Relaxed crystal structures

Cu3PSe3S (Cm), relaxed in r2SCAN:
{"group": "Cm", "cell": {"a": 7.631, "b": 7.695, "c": 6.525, "beta": 125.21}, "sites": [["Cu", "2a", 0, 0, 0], ["Cu", "4b", 0.0215, 0.2646, 0.5257], ["P", "2a", 0.5215, 0, 0.0083], ["Se", "2a", 0.1551, 0, 0.7593], ["Se", "4b", 0.1388, 0.2603, 0.2568], ["S", "2a", 0.6315, 0, 0.7748]]}

Cs2CuP (Cmcm), relaxed in r2SCAN:
{"group": "Cmcm", "cell": {"a": 11.112, "b": 7.487, "c": 6.348}, "sites": [["Cs", "8g", 0.1668, 0.6553, 0.25], ["Cu", "4a", 0, 0, 0], ["P", "4c", 0, 0.2083, 0.25]]}

Cs4Cu2BiP (Amm2), relaxed in r2SCAN:
{"group": "Amm2", "cell": {"a": 6.698, "b": 11.592, "c": 7.727}, "sites": [["Cs", "4d", 0, 0.1702, 0.655], ["Cs", "4e", 0.5, 0.1588, 0.3241], ["Cu", "4c", 0.1997, 0, 0.0263], ["P", "2a", 0, 0, 0.2507], ["Bi", "2b", 0.5, 0, 0.8078]]}

TlCuPSe3 (P21/c), relaxed in r2SCAN:
{"group": "P2_1/n", "cell": {"a": 6.45, "b": 12.636, "c": 7.873, "beta": 101.73}, "sites": [["Tl", "4e", 0.2316, 0.2815, 0.0007], ["Cu", "4e", 0.4657, 0.9374, 0.1358], ["P", "4e", 0.0243, 0.9632, 0.8728], ["Se", "4e", 0.2256, 0.8238, 0.9536], ["Se", "4e", 0.1733, 0.0833, 0.7335], ["Se", "4e", 0.2976, 0.0753, 0.2632]]}

CsCuPSe3 (P21/c), relaxed in r2SCAN:
{"group": "P2_1/n", "cell": {"a": 6.504, "b": 12.894, "c": 8.421, "beta": 95.47}, "sites": [["Cs", "4e", 0.2562, 0.3259, -0.0034], ["Cu", "4e", 0.4434, 0.9489, 0.1305], ["P", "4e", 0.0467, 0.9606, 0.8873], ["Se", "4e", 0.236, 0.8278, 0.9734], ["Se", "4e", 0.2146, 0.0764, 0.7559], ["Se", "4e", 0.2477, 0.081, 0.2459]]}

CsCuPTeSe2 (P21/c), relaxed in r2SCAN:
{"group": "P2_1/n", "cell": {"a": 6.674, "b": 13.354, "c": 8.435, "beta": 96.32}, "sites": [["Cs", "4e", 0.2554, 0.3292, 1.0015], ["Cu", "4e", 0.459, 0.9503, 0.1349], ["P", "4e", 0.0374, 0.9615, 0.8853], ["Te", "4e", 0.2404, 0.8179, 0.9825], ["Se", "4e", 0.2033, 0.0709, 0.7527], ["Se", "4e", 0.2584, 0.0769, 0.24]]}

CsCuPTeSe2 (P21/c), relaxed in r2SCAN:
{"group": "P2_1/n", "cell": {"a": 6.697, "b": 13.099, "c": 8.63, "beta": 95.18}, "sites": [["Cs", "4e", 0.2711, 0.3263, -0.0082], ["Cu", "4e", 0.4492, 0.9455, 0.1284], ["P", "4e", 0.0544, 0.9628, 0.8906], ["Se", "4e", 0.2355, 0.8316, 0.9757], ["Se", "4e", 0.2157, 0.0796, 0.766], ["Te", "4e", 0.2573, 0.0845, 0.2587]]}

CsCuPTeSe2 (P21/c), relaxed in r2SCAN:
{"group": "P2_1/n", "cell": {"a": 6.67, "b": 13.244, "c": 8.618, "beta": 94.31}, "sites": [["Cs", "4e", 0.2392, 0.3275, -0.0022], ["Cu", "4e", 0.4314, 0.9474, 0.1266], ["P", "4e", 0.0427, 0.959, 0.8898], ["Se", "4e", 0.2324, 0.8313, 0.9714], ["Te", "4e", 0.2227, 0.0842, 0.7423], ["Se", "4e", 0.2465, 0.0821, 0.2311]]}

RbCu2PSe4 (P3121), relaxed in r2SCAN:
{"group": "P3_121", "cell": {"a": 6.428, "c": 16.145}, "sites": [["Rb", "3b", 0.5454, 0, "5/6"], ["P", "3a", 0.7105, 0, "1/3"], ["Cu", "6c", 0.0753, 0.6483, 0.4108], ["Se", "6c", 0.4819, 0.9707, 0.4429], ["Se", "6c", 0.7676, 0.6822, 0.3245]]}

CsCuPTeSe2 (P21/c), relaxed in r2SCAN:
{"group": "P2_1/c", "cell": {"a": 8.664, "b": 9.215, "c": 12.413, "beta": 129.33}, "sites": [["Cs", "4e", 0.1911, -0.0088, 0.2415], ["Cu", "4e", 0.4073, 0.1561, 0.7467], ["P", "4e", 0.4306, 0.6037, 0.4362], ["Se", "4e", 0.2043, 0.5343, 0.2193], ["Te", "4e", 0.29, 0.2557, 0.521], ["Se", "4e", 0.3142, 0.7224, 0.5269]]}

CsCuPSe3 (P21/c), relaxed in r2SCAN:
{"group": "P2_1/c", "cell": {"a": 8.517, "b": 8.927, "c": 11.987, "beta": 129.88}, "sites": [["Cs", "4e", 0.1829, 0.0013, 0.2384], ["Cu", "4e", 0.4057, 0.1594, 0.7347], ["P", "4e", 0.4331, 0.6073, 0.434], ["Se", "4e", 0.1992, 0.5363, 0.2071], ["Se", "4e", 0.3049, 0.2669, 0.5218], ["Se", "4e", 0.315, 0.732, 0.527]]}

CsCuPTeSe2 (P21/c), relaxed in r2SCAN:
{"group": "P2_1/c", "cell": {"a": 8.867, "b": 8.939, "c": 12.352, "beta": 130.54}, "sites": [["Cs", "4e", 0.1885, 0.0022, 0.2364], ["Cu", "4e", 0.4121, 0.1691, 0.7339], ["P", "4e", 0.4337, 0.6084, 0.4377], ["Te", "4e", 0.1759, 0.5262, 0.1916], ["Se", "4e", 0.3179, 0.2643, 0.5235], ["Se", "4e", 0.32, 0.731, 0.5292]]}

TlCuPTeSe2 (P21/c), relaxed in r2SCAN:
{"group": "P2_1/c", "cell": {"a": 8.395, "b": 8.052, "c": 12.545, "beta": 128.15}, "sites": [["Tl", "4e", 0.2206, 0.0402, 0.2431], ["Cu", "4e", 0.42, 0.165, 0.738], ["P", "4e", 0.4106, 0.6151, 0.4411], ["Te", "4e", 0.1512, 0.5184, 0.2099], ["Se", "4e", 0.3611, 0.2134, 0.5342], ["Se", "4e", 0.2893, 0.7203, 0.5415]]}

CsCuPTe2Se (P21/c), relaxed in r2SCAN:
{"group": "P2_1/c", "cell": {"a": 8.969, "b": 9.418, "c": 12.638, "beta": 131.03}, "sites": [["Cs", "4e", 0.2006, 0.9929, 0.2412], ["Cu", "4e", 0.408, 0.1659, 0.7411], ["P", "4e", 0.4309, 0.6028, 0.438], ["Te", "4e", 0.1765, 0.525, 0.1952], ["Te", "4e", 0.2946, 0.2599, 0.5161], ["Se", "4e", 0.3177, 0.7189, 0.5264]]}

CsCuPTe2Se (P21/c), relaxed in r2SCAN:
{"group": "P2_1/c", "cell": {"a": 8.952, "b": 9.101, "c": 12.535, "beta": 130.11}, "sites": [["Cs", "4e", 0.1844, 0.0078, 0.2366], ["Cu", "4e", 0.3984, 0.1687, 0.7167], ["P", "4e", 0.4416, 0.608, 0.4419], ["Te", "4e", 0.1894, 0.5306, 0.1967], ["Se", "4e", 0.3032, 0.275, 0.5135], ["Te", "4e", 0.3151, 0.7499, 0.5421]]}

CsCuPTeSe2 (P21/c), relaxed in r2SCAN:
{"group": "P2_1/c", "cell": {"a": 8.659, "b": 8.923, "c": 12.316, "beta": 128.98}, "sites": [["Cs", "4e", 0.1767, 0.0075, 0.236], ["Cu", "4e", 0.399, 0.1588, 0.724], ["P", "4e", 0.438, 0.6079, 0.4365], ["Se", "4e", 0.2104, 0.5348, 0.2174], ["Se", "4e", 0.3015, 0.2711, 0.5198], ["Te", "4e", 0.3107, 0.7512, 0.5386]]}

CsCuPTe2Se (P21/c), relaxed in r2SCAN:
{"group": "P2_1/n", "cell": {"a": 6.831, "b": 13.547, "c": 8.568, "beta": 94.2}, "sites": [["Cs", "4e", 0.2694, 0.3285, 1.0004], ["Cu", "4e", 0.4641, 0.9433, 0.1296], ["P", "4e", 0.0479, 0.9636, 0.8877], ["Te", "4e", 0.236, 0.8198, 0.984], ["Se", "4e", 0.2101, 0.0745, 0.7592], ["Te", "4e", 0.2655, 0.0802, 0.2487]]}
